Relaxed surfaces of ZnHgSnO4 (P4122)

Miller indices refer to the conventional cell with roughly a = 6.4 Å, c = 9.0 Å. A slab's termination, or an adsorbate's site, needn't be the most stable one. Unless it was free, the lattice is the bulk crystal's, which may come from another functional.

A (001) slab (16 Hg, 64 O, 16 Sn and 16 Zn atoms), relaxed in r2SCAN:
112
Lattice="9.0353 0 0 0 9.0353 0 0 0 32.2805" pbc="T T F"
O 0.719 7.47 7.523
Hg 2.183 8.763 7.855
O 5.857 8.197 7.964
O 1.504 3.654 8.121
O 3.135 5.63 8.178
O 5.402 3.059 8.328
Zn 7.82 7.831 8.299
O 7.717 0.865 8.376
O 3.542 1.058 8.446
Zn 3.538 3.687 8.45
Sn 1.139 5.625 8.36
O 8.13 5.658 8.429
Sn 5.708 1.102 8.45
Hg 0.052 2.316 8.549
Hg 4.666 6.845 9.253
O 8.04 7.661 10.341
O 3.532 3.169 10.428
O 0.977 5.917 10.382
O 5.393 1.195 10.457
Zn 5.631 3.425 10.479
Sn 7.848 5.599 10.459
O 1.283 0.918 10.58
Sn 3.293 1.144 10.601
O 7.836 3.535 10.627
O 5.802 5.502 10.607
O 3.299 8.062 10.724
Zn 0.971 7.981 10.791
Hg 2.335 4.558 11.643
Hg 6.902 9.006 11.657
O 7.809 5.457 12.542
O 5.861 3.53 12.58
O 3.249 0.948 12.66
Sn 7.905 3.346 12.692
Zn 5.599 5.591 12.742
Zn 1.075 1.093 12.778
Sn 3.377 7.876 12.8
O 1.328 8.05 12.752
O 8.05 1.316 12.921
O 0.965 3.285 12.915
O 3.541 5.839 12.936
O 5.474 7.811 12.948
Hg 4.557 2.382 13.883
Hg 8.954 6.789 13.928
O 8.087 3.317 14.79
O 0.969 1.342 14.884
O 5.531 5.843 14.86
O 3.585 7.801 14.875
Zn 7.943 1.102 15.018
Sn 1.143 3.372 15.005
Zn 3.464 5.576 15.021
Sn 5.675 7.881 15.027
O 5.727 0.946 15.194
O 3.183 3.509 15.167
O 1.239 5.464 15.174
O 7.709 8.068 15.174
Hg 2.178 0.03 16.137
Hg 6.695 4.487 16.144
O 7.7 1.008 17.113
O 1.209 3.572 17.086
O 3.191 5.485 17.106
O 5.756 8.089 17.106
Sn 5.661 1.145 17.275
Zn 3.426 3.416 17.262
Sn 1.158 5.672 17.253
Zn 7.981 7.977 17.259
O 5.486 3.175 17.397
O 8.102 5.752 17.406
O 1.014 7.71 17.421
O 3.569 1.2 17.491
Hg 0.039 2.136 18.398
Hg 4.436 6.764 18.353
O 0.956 5.742 19.333
O 8.059 7.714 19.344
O 5.483 1.233 19.366
O 3.532 3.202 19.36
Zn 5.592 3.424 19.502
O 5.846 5.503 19.528
Sn 7.894 5.677 19.481
Zn 1.081 7.962 19.538
Sn 3.387 1.171 19.588
O 7.767 3.57 19.62
O 1.343 0.988 19.701
O 3.291 8.096 19.738
Hg 2.385 4.547 20.623
Hg 6.853 8.995 20.638
Zn 5.488 5.572 21.49
O 7.817 5.49 21.556
O 3.319 0.983 21.653
Sn 7.81 3.373 21.68
O 5.801 3.599 21.701
O 1.284 8.051 21.674
Zn 1.113 1.093 21.802
O 0.875 3.323 21.824
Sn 3.33 7.954 21.821
O 8.049 1.349 21.853
O 3.522 5.892 21.939
O 5.495 7.636 21.898
Hg 0.148 6.708 23.028
Hg 4.57 2.201 23.732
Zn 8.056 0.831 23.831
Sn 1.191 3.416 23.83
O 8.059 3.46 23.835
O 3.199 3.653 23.904
O 3.612 7.894 23.852
Sn 5.657 7.928 23.921
O 0.884 1.459 23.952
Zn 3.302 5.722 23.982
O 7.652 7.923 24.103
O 6.021 0.863 24.16
O 1.339 5.356 24.316
Hg 6.701 4.79 24.426
O 5.237 6.083 24.758

A (001) slab (8 Hg, 32 O, 8 Sn and 8 Zn atoms), relaxed in r2SCAN with the first 28 atoms held:
56
Lattice="6.3889 0 0 0 6.3889 0 0 0 31.327" pbc="T T F"
O 3.005 4.728 11.64
O 0.244 4.748 11.657
Zn 1.53 0 11.812
Sn 1.572 3.194 11.812
O 0.244 1.64 11.966
O 3.005 1.661 11.983
Hg 4.863 4.863 12.937
O 1.64 0.244 13.907
O 1.661 3.005 13.89
Zn 0 1.53 14.062
Sn 3.194 1.572 14.062
O 4.748 0.244 14.216
O 4.728 3.005 14.233
Hg 1.526 4.863 15.187
O 3.384 1.661 16.14
O 6.145 1.64 16.157
Zn 4.859 0 16.312
Sn 4.817 3.194 16.312
O 3.384 4.728 16.483
O 6.145 4.748 16.466
Hg 1.526 1.526 17.437
O 4.728 3.384 18.39
O 4.748 6.145 18.407
Sn 3.194 4.817 18.562
Zn 0 4.859 18.562
O 1.661 3.384 18.733
O 1.64 6.145 18.716
Hg 4.863 1.526 19.687
O 3.705 1.522 7.186
O 6.137 1.524 7.447
O 6.151 4.696 7.425
O 3.479 4.655 7.49
Zn 4.912 6.286 7.492
Hg 1.742 1.531 7.636
Sn 4.899 3.132 7.561
Sn 3.131 4.803 9.547
Zn 0.092 4.862 9.536
O 4.775 6.051 9.519
O 4.732 3.387 9.564
O 1.635 3.367 9.73
O 1.649 6.188 9.674
Hg 4.872 1.464 10.667
Zn 1.505 0.067 20.647
O 3.018 4.737 20.668
Sn 1.56 3.228 20.793
O 0.264 4.818 20.763
O 0.263 1.646 21.083
O 2.915 1.595 21.086
Hg 4.842 4.848 22.128
O 1.756 3.232 22.939
Zn 6.27 1.623 23.104
Sn 3.299 1.734 23.102
O 4.715 0.328 23.308
O 4.829 2.984 23.39
Hg 1.692 5.172 23.546
O 1.605 0.787 23.831

A (110) slab (12 Hg, 48 O, 12 Sn and 12 Zn atoms), relaxed in r2SCAN:
84
Lattice="9.0003 0 0 0 9.0353 0 0 0 27.8329" pbc="T T F"
O 2.684 8.305 7.585
Hg 1.237 6.956 7.894
O 0.323 1.235 8.053
O 6.584 7.749 8.088
O 1.964 3.185 8.241
O 4.726 6.011 8.182
O 4.325 1.036 8.426
Sn 2.283 1.209 8.424
Zn 8.913 3.205 8.402
O 6.991 3.693 8.416
Zn 6.739 5.717 8.396
Sn 4.647 8.027 8.406
Hg 3.385 4.572 8.529
O 8.892 5.618 8.46
Hg 7.906 0.051 9.313
O 2.336 0.876 10.4
Sn 6.673 3.394 10.405
O 4.241 8.066 10.374
O 8.801 3.59 10.468
O 6.93 5.519 10.485
Zn 4.511 1.161 10.565
O 6.633 1.343 10.61
O 4.621 3.331 10.629
Sn 8.997 5.673 10.591
O 2.059 5.789 10.723
O 0.136 7.733 10.676
Zn 2.239 7.943 10.847
Hg 1.06 2.189 11.697
Hg 5.596 6.886 11.706
O 6.552 3.306 12.534
O 4.65 1.346 12.605
Zn 6.774 1.121 12.684
Sn 4.477 3.394 12.721
O 0.139 5.739 12.664
Sn 2.218 5.64 12.821
O 2.053 7.693 12.81
Zn 8.962 7.973 12.77
O 2.402 3.552 12.865
O 4.29 5.48 12.867
O 6.88 8.106 12.971
O 8.841 0.998 13.051
Hg 3.361 0.125 13.845
Hg 7.861 4.393 13.988
O 4.341 3.52 14.782
O 2.38 5.447 14.862
O 6.903 0.965 14.968
O 6.554 5.86 15.023
Sn 6.718 7.913 15.012
O 8.79 8.073 14.966
Sn 8.977 1.123 15.112
Zn 2.274 3.396 15.149
Zn 4.461 5.58 15.063
O 0.15 3.172 15.228
O 4.639 7.814 15.169
O 2.052 1.211 15.299
Hg 5.561 2.329 16.136
Hg 1.096 6.667 16.127
Zn 6.739 5.61 16.986
O 6.559 7.763 17.11
O 0.121 1.187 17.204
O 2.132 3.174 17.223
O 4.637 5.82 17.157
Sn 4.497 7.88 17.242
Zn 0.011 3.356 17.268
O 2.43 8.034 17.348
O 4.301 0.927 17.365
Sn 2.172 1.123 17.428
O 6.837 3.642 17.433
O 8.741 5.487 17.459
Hg 3.405 4.467 18.52
Hg 7.885 8.981 19.304
O 2.491 0.824 19.417
Zn 4.413 1.312 19.431
Sn 6.783 3.309 19.409
O 8.826 3.482 19.407
Sn 0.146 5.525 19.426
Zn 2.239 7.836 19.437
O 4.392 7.935 19.373
O 6.464 1.332 19.592
O 2.083 5.804 19.744
O 0.226 7.542 19.651
O 4.823 3.282 19.78
Hg 5.737 6.597 19.939
O 7.184 5.248 20.248
